Relaxed structures: Fm-3m NaBr(100) on P-62m CaAgP(10-10)

5 cells of NaBr(100) on 3 of CaAgP(10-10), with [011] along [0001]; the film is strained by +0.9% and +0.2% in the plane and +0.0% along its normal. The learned potential PET-MAD placed the film on the substrate, for up to three pairs of terminations. DFT then relaxed up to 6 Å on each side of the interface, with the rest of the substrate held and the rest of the film rigid, and the same atoms of each slab alone.

The interface (36 Ag, 35 Br, 36 Ca, 35 Na and 36 P atoms), relaxed in r2SCAN+rVV10:
178
Lattice="4.1728 0 0 0 21.012 0 0 0 56" pbc="T T F"
P 0.003 0.016 6.59
Ca 4.172 2.828 6.598
P 0.003 7.02 6.59
Ca 4.172 9.832 6.598
P 0.003 14.024 6.59
Ca 4.172 16.836 6.598
Ag 2.088 5.462 6.739
Ag 2.088 12.466 6.739
Ag 2.088 19.47 6.739
Ag 2.083 0.912 8.065
Ag 2.083 7.916 8.065
Ag 2.083 14.92 8.065
P 2.087 3.493 8.47
P 2.087 10.497 8.47
P 2.087 17.501 8.47
Ca 4.172 5.591 9.073
Ca 4.172 12.595 9.073
Ca 4.172 19.599 9.073
Ca 4.172 2.028 10.1
Ca 4.172 9.032 10.1
Ca 4.172 16.036 10.1
P 2.086 -0.001 10.61
P 2.086 7.003 10.61
P 2.086 14.007 10.61
Ag 2.086 4.381 11.08
Ag 2.086 11.385 11.08
Ag 2.086 18.389 11.08
Ag 2.086 1.744 12.602
P 0 3.502 12.602
Ca 0 6.391 12.602
Ag 2.086 8.747 12.602
P 0 10.506 12.602
Ca 0 13.395 12.602
Ag 2.086 15.751 12.602
P 0 17.51 12.602
Ca 0 20.399 12.602
Ag 2.086 4.381 14.126
Ag 2.086 11.385 14.126
Ag 2.086 18.389 14.126
P 2.086 0 14.624
P 2.086 7.004 14.624
P 2.086 14.008 14.624
Ca 0 2.057 15.105
Ca 0 9.061 15.105
Ca 0 16.065 15.105
Ca 0 5.559 16.166
Ca 0 12.563 16.166
Ca 0 19.567 16.166
P 2.086 3.502 16.646
P 2.086 10.506 16.646
P 2.086 17.51 16.646
Ag 2.086 0.879 17.145
Ag 2.086 7.883 17.145
Ag 2.086 14.887 17.145
P 0 0 18.668
Ca 0 2.889 18.668
Ag 2.086 5.245 18.668
P 0 7.004 18.668
Ca 0 9.893 18.668
Ag 2.086 12.249 18.668
P 0 14.008 18.668
Ca 0 16.897 18.668
Ag 2.086 19.253 18.668
Ag 2.086 0.879 20.191
Ag 2.086 7.883 20.191
Ag 2.086 14.887 20.191
P 2.086 3.502 20.69
P 2.086 10.506 20.69
P 2.086 17.51 20.69
Ca 0 5.559 21.17
Ca 0 12.563 21.17
Ca 0 19.567 21.17
Ca 0 2.057 22.232
Ca 0 9.061 22.232
Ca 0 16.065 22.232
P 2.086 0 22.712
P 2.086 7.004 22.712
P 2.086 14.008 22.712
Ag 2.086 4.381 23.211
Ag 2.086 11.385 23.211
Ag 2.086 18.389 23.211
Ag 2.085 1.753 24.703
P 4.172 3.526 24.67
Ca 4.171 6.403 24.741
Ag 2.084 8.758 24.705
P 4.171 10.525 24.68
Ag 2.085 15.743 24.716
P 4.172 17.521 24.677
Ca 4.172 20.408 24.746
Ca 4.171 13.394 24.794
Ag 2.083 4.429 26.225
Ag 2.082 11.423 26.244
Ag 2.084 18.445 26.197
P 2.084 21.004 26.749
P 2.083 6.976 26.752
P 2.083 13.967 26.861
Ca 4.17 2.214 27.157
Ca 4.169 9.149 27.171
Ca 4.17 16.199 27.187
Ca 4.168 5.525 28.413
Ca 4.168 19.544 28.476
Ca 4.166 12.415 28.592
P 2.081 17.648 28.63
P 2.081 3.628 28.717
P 2.08 10.518 28.651
Ag 2.085 1.18 28.935
Ag 2.083 8.042 29.041
Ag 2.086 15.205 29.047
Br 4.162 7.21 31.017
Na 2.055 9.97 31.43
Na 2.063 17.968 31.439
Br 4.148 20.286 31.392
Na 2.068 5.024 31.478
Br 4.147 11.964 31.742
Br 4.146 15.826 31.689
Na 2.061 1.355 31.904
Br 4.151 3.234 32.038
Na 2.06 13.903 31.973
Br 2.053 9.607 34.452
Br 2.053 18.061 34.522
Br 2.054 5.501 34.617
Na 4.14 7.505 34.598
Na 4.139 15.973 34.635
Na 4.14 20.13 34.605
Br 2.054 1.161 34.746
Na 4.139 11.738 34.67
Na 4.139 3.356 34.779
Br 2.053 13.842 34.77
Na 2.053 1.234 37.605
Br 4.139 3.335 37.605
Na 2.053 5.436 37.605
Br 4.139 7.537 37.605
Na 2.053 9.639 37.605
Br 4.139 11.74 37.605
Na 2.053 13.841 37.605
Br 4.139 15.942 37.605
Na 2.053 18.043 37.605
Br 4.139 20.145 37.605
Br 2.053 1.234 40.55
Na 4.139 3.335 40.55
Br 2.053 5.436 40.55
Na 4.139 7.537 40.55
Br 2.053 9.639 40.55
Na 4.139 11.74 40.55
Br 2.053 13.841 40.55
Na 4.139 15.942 40.55
Br 2.053 18.043 40.55
Na 4.139 20.145 40.55
Na 2.053 1.234 43.496
Br 4.139 3.335 43.496
Na 2.053 5.436 43.496
Br 4.139 7.537 43.496
Na 2.053 9.639 43.496
Br 4.139 11.74 43.496
Na 2.053 13.841 43.496
Br 4.139 15.942 43.496
Na 2.053 18.043 43.496
Br 4.139 20.145 43.496
Br 2.052 1.23 46.425
Br 2.052 5.433 46.425
Br 2.052 9.635 46.425
Br 2.052 13.838 46.425
Br 2.052 18.04 46.425
Na 4.148 3.338 46.462
Na 4.148 7.54 46.462
Na 4.148 11.742 46.462
Na 4.148 15.945 46.462
Na 4.148 20.147 46.462
Na 2.055 1.231 49.32
Na 2.055 5.433 49.32
Na 2.055 9.636 49.32
Na 2.055 13.838 49.32
Na 2.055 18.04 49.32
Br 4.14 3.33 49.447
Br 4.14 7.532 49.447
Br 4.14 11.734 49.447
Br 4.14 15.937 49.447
Br 4.14 20.139 49.447

The strained slab of Fm-3m NaBr(100) alone (35 Br and 35 Na atoms), relaxed in r2SCAN+rVV10:
70
Lattice="4.1728 0 0 0 21.012 0 0 0 32" pbc="T T F"
Br 4.124 3.35 7.114
Br 4.135 7.552 7.109
Br 4.129 11.759 7.107
Br 4.131 15.959 7.107
Br 4.133 20.161 7.104
Na 2.051 1.249 7.233
Na 2.056 5.449 7.235
Na 2.048 9.655 7.238
Na 2.044 13.857 7.237
Na 2.049 18.059 7.234
Br 2.036 1.25 10.124
Na 4.125 3.351 10.084
Br 2.04 5.453 10.126
Na 4.126 7.554 10.082
Br 2.038 9.659 10.125
Na 4.125 11.76 10.079
Br 2.039 13.859 10.122
Na 4.127 15.962 10.08
Br 2.038 18.061 10.126
Na 4.127 20.162 10.084
Na 2.038 1.256 13.054
Br 4.125 3.358 13.054
Na 2.038 5.459 13.054
Br 4.125 7.56 13.054
Na 2.038 9.661 13.054
Br 4.125 11.762 13.054
Na 2.038 13.864 13.054
Br 4.125 15.965 13.054
Na 2.038 18.066 13.054
Br 4.125 20.167 13.054
Br 2.038 1.256 16
Na 4.125 3.358 16
Br 2.038 5.459 16
Na 4.125 7.56 16
Br 2.038 9.661 16
Na 4.125 11.762 16
Br 2.038 13.864 16
Na 4.125 15.965 16
Br 2.038 18.066 16
Na 4.125 20.167 16
Na 2.038 1.256 18.945
Br 4.125 3.358 18.945
Na 2.038 5.459 18.945
Br 4.125 7.56 18.945
Na 2.038 9.661 18.945
Br 4.125 11.762 18.945
Na 2.038 13.864 18.945
Br 4.125 15.965 18.945
Na 2.038 18.066 18.945
Br 4.125 20.167 18.945
Br 2.038 1.253 21.875
Na 4.134 3.36 21.911
Br 2.038 5.456 21.875
Na 4.134 7.563 21.911
Br 2.038 9.658 21.875
Na 4.134 11.765 21.911
Br 2.038 13.86 21.875
Na 4.134 15.967 21.911
Br 2.038 18.063 21.875
Na 4.134 20.17 21.911
Na 2.042 1.253 24.769
Na 2.042 5.456 24.769
Na 2.042 9.658 24.769
Na 2.042 13.861 24.769
Na 2.042 18.063 24.769
Br 4.126 3.352 24.896
Br 4.126 7.555 24.896
Br 4.126 11.757 24.896
Br 4.126 15.959 24.896
Br 4.126 20.162 24.896

The interface (36 Ag, 35 Br, 36 Ca, 35 Na and 36 P atoms), relaxed in r2SCAN+rVV10:
178
Lattice="4.1728 0 0 0 21.012 0 0 0 57.6" pbc="T T F"
Ca 4.171 1.841 7.017
Ca 4.171 8.845 7.017
Ca 4.171 15.849 7.017
P 2.083 0.095 7.469
P 2.083 7.099 7.469
P 2.083 14.103 7.469
Ag 2.081 4.626 8.104
Ag 2.081 11.63 8.104
Ag 2.081 18.634 8.104
P 0 3.505 9.395
Ca 4.17 6.436 9.425
P 0 10.509 9.395
Ca 4.17 13.44 9.425
P 0 17.513 9.395
Ca 4.17 20.444 9.425
Ag 2.085 1.779 9.492
Ag 2.085 8.783 9.492
Ag 2.085 15.787 9.492
Ag 2.085 4.391 11.007
Ag 2.085 11.395 11.007
Ag 2.085 18.399 11.007
P 2.085 0.011 11.51
P 2.085 7.015 11.51
P 2.085 14.019 11.51
Ca 0 2.057 11.957
Ca 0 9.061 11.957
Ca 0 16.065 11.957
Ca 0 5.559 13.019
Ca 0 12.563 13.019
Ca 0 19.567 13.019
P 2.086 3.502 13.499
P 2.086 10.506 13.499
P 2.086 17.51 13.499
Ag 2.086 0.879 13.998
Ag 2.086 7.883 13.998
Ag 2.086 14.887 13.998
P 0 0 15.521
Ca 0 2.889 15.521
Ag 2.086 5.245 15.521
P 0 7.004 15.521
Ca 0 9.893 15.521
Ag 2.086 12.249 15.521
P 0 14.008 15.521
Ca 0 16.897 15.521
Ag 2.086 19.253 15.521
Ag 2.086 0.879 17.044
Ag 2.086 7.883 17.044
Ag 2.086 14.887 17.044
P 2.086 3.502 17.543
P 2.086 10.506 17.543
P 2.086 17.51 17.543
Ca 0 5.559 18.023
Ca 0 12.563 18.023
Ca 0 19.567 18.023
Ca 0 2.057 19.084
Ca 0 9.061 19.084
Ca 0 16.065 19.084
P 2.086 0 19.565
P 2.086 7.004 19.565
P 2.086 14.008 19.565
Ag 2.086 4.381 20.064
Ag 2.086 11.385 20.064
Ag 2.086 18.389 20.064
Ag 2.086 1.744 21.587
P 0 3.502 21.587
Ca 0 6.391 21.587
Ag 2.086 8.747 21.587
P 0 10.506 21.587
Ca 0 13.395 21.587
Ag 2.086 15.751 21.587
P 0 17.51 21.587
Ca 0 20.399 21.587
Ag 2.086 4.381 23.109
Ag 2.086 11.385 23.109
Ag 2.086 18.389 23.109
P 2.086 0 23.608
P 2.086 7.004 23.608
P 2.086 14.008 23.608
Ca 0 2.057 24.089
Ca 0 9.061 24.089
Ca 0 16.065 24.089
Ca 0 19.549 25.146
Ca 0 5.55 25.172
Ca 0 12.558 25.171
P 2.087 3.505 25.607
P 2.087 10.498 25.61
P 2.087 17.505 25.618
Ag 2.087 0.874 26.059
Ag 2.086 7.85 26.096
Ag 2.087 14.879 26.112
P 0.001 0.014 27.647
Ag 2.087 12.275 27.625
Ag 2.087 19.286 27.624
Ca 0.001 2.926 27.668
Ag 2.087 5.268 27.671
Ca 0.001 9.868 27.668
P 0.001 14.015 27.743
Ca 0.001 16.942 27.715
P 0.001 6.945 27.762
Ag 2.087 1.067 28.934
Ag 2.087 8.045 29.004
Ag 2.087 15.145 29.03
P 2.087 3.528 29.633
P 2.087 10.543 29.595
P 2.087 17.652 29.671
Ca 0.001 12.314 30.079
Ca 0.001 19.463 30.05
Ca 0.001 5.277 30.229
Na 2.09 1.976 32.145
Br 0.003 7.647 32.415
Na 2.091 9.907 32.365
Na 2.089 18.214 32.744
Br 0.004 20.649 32.656
Br 0.003 12.271 32.933
Br 0.003 3.881 33.02
Br 0.003 16.277 33.003
Na 2.089 14.383 33.083
Na 2.09 5.812 33.218
Br 2.091 10.014 35.618
Na 0.004 20.613 35.743
Br 2.09 1.663 35.775
Na 0.004 7.985 35.814
Br 2.091 18.511 35.765
Na 0.004 3.684 35.897
Br 2.09 5.912 35.946
Na 0.005 12.139 35.86
Br 2.091 14.23 35.919
Na 0.005 16.405 35.868
Na 2.091 1.665 38.781
Br 0.004 3.766 38.781
Na 2.091 5.867 38.781
Br 0.004 7.969 38.781
Na 2.091 10.07 38.781
Br 0.004 12.171 38.781
Na 2.091 14.272 38.781
Br 0.004 16.373 38.781
Na 2.091 18.474 38.781
Br 0.004 20.576 38.781
Br 2.091 1.665 41.727
Na 0.004 3.766 41.727
Br 2.091 5.867 41.727
Na 0.004 7.969 41.727
Br 2.091 10.07 41.727
Na 0.004 12.171 41.727
Br 2.091 14.272 41.727
Na 0.004 16.373 41.727
Br 2.091 18.474 41.727
Na 0.004 20.576 41.727
Na 2.091 1.665 44.672
Br 0.004 3.766 44.672
Na 2.091 5.867 44.672
Br 0.004 7.969 44.672
Na 2.091 10.07 44.672
Br 0.004 12.171 44.672
Na 2.091 14.272 44.672
Br 0.004 16.373 44.672
Na 2.091 18.474 44.672
Br 0.004 20.576 44.672
Br 2.09 1.662 47.602
Na 0.013 3.769 47.638
Br 2.09 5.864 47.602
Na 0.013 7.971 47.638
Br 2.09 10.066 47.602
Na 0.013 12.174 47.638
Br 2.09 14.269 47.602
Na 0.013 16.376 47.638
Br 2.09 18.471 47.602
Na 0.013 20.578 47.638
Na 2.094 1.662 50.496
Na 2.094 5.864 50.496
Na 2.094 10.067 50.496
Na 2.094 14.269 50.496
Na 2.094 18.471 50.496
Br 0.006 3.761 50.623
Br 0.006 7.963 50.623
Br 0.006 12.166 50.623
Br 0.006 16.368 50.623
Br 0.006 20.57 50.623

The interface (36 Ag, 35 Br, 36 Ca, 35 Na and 36 P atoms), relaxed in r2SCAN+rVV10:
178
Lattice="4.1728 0 0 0 21.012 0 0 0 57.6" pbc="T T F"
Ag 2.085 1.207 7.236
Ag 2.085 8.211 7.236
Ag 2.085 15.215 7.236
P 2.087 3.642 7.501
P 2.087 10.646 7.501
P 2.087 17.65 7.501
Ca 0.001 5.488 7.761
Ca 0.001 12.492 7.761
Ca 0.001 19.496 7.761
Ca 4.171 2.212 9.044
Ca 4.171 9.216 9.044
Ca 4.171 16.22 9.044
P 2.086 6.979 9.445
P 2.086 13.983 9.445
P 2.086 20.987 9.445
Ag 2.081 4.417 9.992
Ag 2.081 11.421 9.992
Ag 2.081 18.425 9.992
Ag 2.087 1.753 11.493
Ca 4.172 6.405 11.462
Ag 2.087 8.757 11.493
Ca 4.172 13.409 11.462
Ag 2.087 15.761 11.493
Ca 4.172 20.413 11.462
P 0.002 3.528 11.559
P 0.002 10.532 11.559
P 0.002 17.536 11.559
Ag 2.086 4.381 13.004
Ag 2.086 11.385 13.004
Ag 2.086 18.389 13.004
P 2.086 0 13.503
P 2.086 7.004 13.503
P 2.086 14.008 13.503
Ca 0 2.057 13.983
Ca 0 9.061 13.983
Ca 0 16.065 13.983
Ca 0 5.559 15.044
Ca 0 12.563 15.044
Ca 0 19.567 15.044
P 2.086 3.502 15.525
P 2.086 10.506 15.525
P 2.086 17.51 15.525
Ag 2.086 0.879 16.024
Ag 2.086 7.883 16.024
Ag 2.086 14.887 16.024
P 0 0 17.547
Ca 0 2.889 17.547
Ag 2.086 5.245 17.547
P 0 7.004 17.547
Ca 0 9.893 17.547
Ag 2.086 12.249 17.547
P 0 14.008 17.547
Ca 0 16.897 17.547
Ag 2.086 19.253 17.547
Ag 2.086 0.879 19.07
Ag 2.086 7.883 19.07
Ag 2.086 14.887 19.07
P 2.086 3.502 19.569
P 2.086 10.506 19.569
P 2.086 17.51 19.569
Ca 0 5.559 20.049
Ca 0 12.563 20.049
Ca 0 19.567 20.049
Ca 0 2.057 21.11
Ca 0 9.061 21.11
Ca 0 16.065 21.11
P 2.086 0 21.59
P 2.086 7.004 21.59
P 2.086 14.008 21.59
Ag 2.086 4.381 22.089
Ag 2.086 11.385 22.089
Ag 2.086 18.389 22.089
Ag 2.086 1.744 23.612
P 0 3.502 23.612
Ca 0 6.391 23.612
Ag 2.086 8.747 23.612
P 0 10.506 23.612
Ca 0 13.395 23.612
Ag 2.086 15.751 23.612
P 0 17.51 23.612
Ca 0 20.399 23.612
Ag 2.087 11.358 25.089
Ag 2.087 18.391 25.131
Ag 2.088 4.381 25.151
P 2.088 6.995 25.617
P 2.087 14.007 25.57
P 2.088 21 25.613
Ca 0.002 2.035 26.14
Ca 0.001 9.017 26.115
Ca 0 16.051 26.122
Ca 0.001 12.532 27.047
Ca 0.003 5.594 27.208
Ca 0.001 19.55 27.188
P 2.09 3.501 27.748
P 2.087 10.472 27.652
P 2.087 17.455 27.796
Ag 2.089 0.9 28.148
Ag 2.083 14.888 28.067
Ag 2.088 7.961 28.191
Ag 2.088 12.435 29.35
Ag 2.091 5.528 29.49
P 4.171 13.915 29.488
Ag 2.088 19.448 29.512
P 0.004 0.029 29.579
Ca 0 9.995 29.623
Ca 0.004 2.823 29.664
P 0.005 7.111 29.699
Ca 4.17 16.679 29.71
Br 2.106 2.949 32.027
Br 2.084 10.695 31.982
Na 0.26 13.506 32.182
Br 2.131 16.018 32.215
Na 0.026 5.175 32.337
Na 0.048 0.594 32.38
Na 0.025 8.56 32.615
Br 2.134 19.748 32.887
Na 0.05 17.912 33
Br 2.114 6.822 33.072
Br 0.068 13.311 35.181
Na 2.143 11.137 35.453
Na 2.151 15.424 35.488
Br 0.051 0.77 35.554
Na 2.135 2.825 35.583
Br 0.047 4.808 35.635
Br 0.051 9.149 35.598
Br 0.059 17.468 35.723
Na 2.14 19.714 35.706
Na 2.138 6.923 35.774
Na 0.055 0.692 38.557
Br 2.142 2.793 38.557
Na 0.055 4.895 38.557
Br 2.142 6.996 38.557
Na 0.055 9.097 38.557
Br 2.142 11.198 38.557
Na 0.055 13.299 38.557
Br 2.142 15.401 38.557
Na 0.055 17.502 38.557
Br 2.142 19.603 38.557
Br 0.055 0.692 41.503
Na 2.142 2.793 41.503
Br 0.055 4.895 41.503
Na 2.142 6.996 41.503
Br 0.055 9.097 41.503
Na 2.142 11.198 41.503
Br 0.055 13.299 41.503
Na 2.142 15.401 41.503
Br 0.055 17.502 41.503
Na 2.142 19.603 41.503
Na 0.055 0.692 44.449
Br 2.142 2.793 44.449
Na 0.055 4.895 44.449
Br 2.142 6.996 44.449
Na 0.055 9.097 44.449
Br 2.142 11.198 44.449
Na 0.055 13.299 44.449
Br 2.142 15.401 44.449
Na 0.055 17.502 44.449
Br 2.142 19.603 44.449
Br 0.055 0.689 47.378
Na 2.151 2.796 47.415
Br 0.055 4.891 47.378
Na 2.151 6.998 47.415
Br 0.055 9.094 47.378
Na 2.151 11.201 47.415
Br 0.055 13.296 47.378
Na 2.151 15.403 47.415
Br 0.055 17.499 47.378
Na 2.151 19.606 47.415
Na 0.058 0.689 50.273
Na 0.058 4.891 50.273
Na 0.058 9.094 50.273
Na 0.058 13.296 50.273
Na 0.058 17.499 50.273
Br 2.143 2.788 50.4
Br 2.143 6.99 50.4
Br 2.143 11.193 50.4
Br 2.143 15.395 50.4
Br 2.143 19.598 50.4
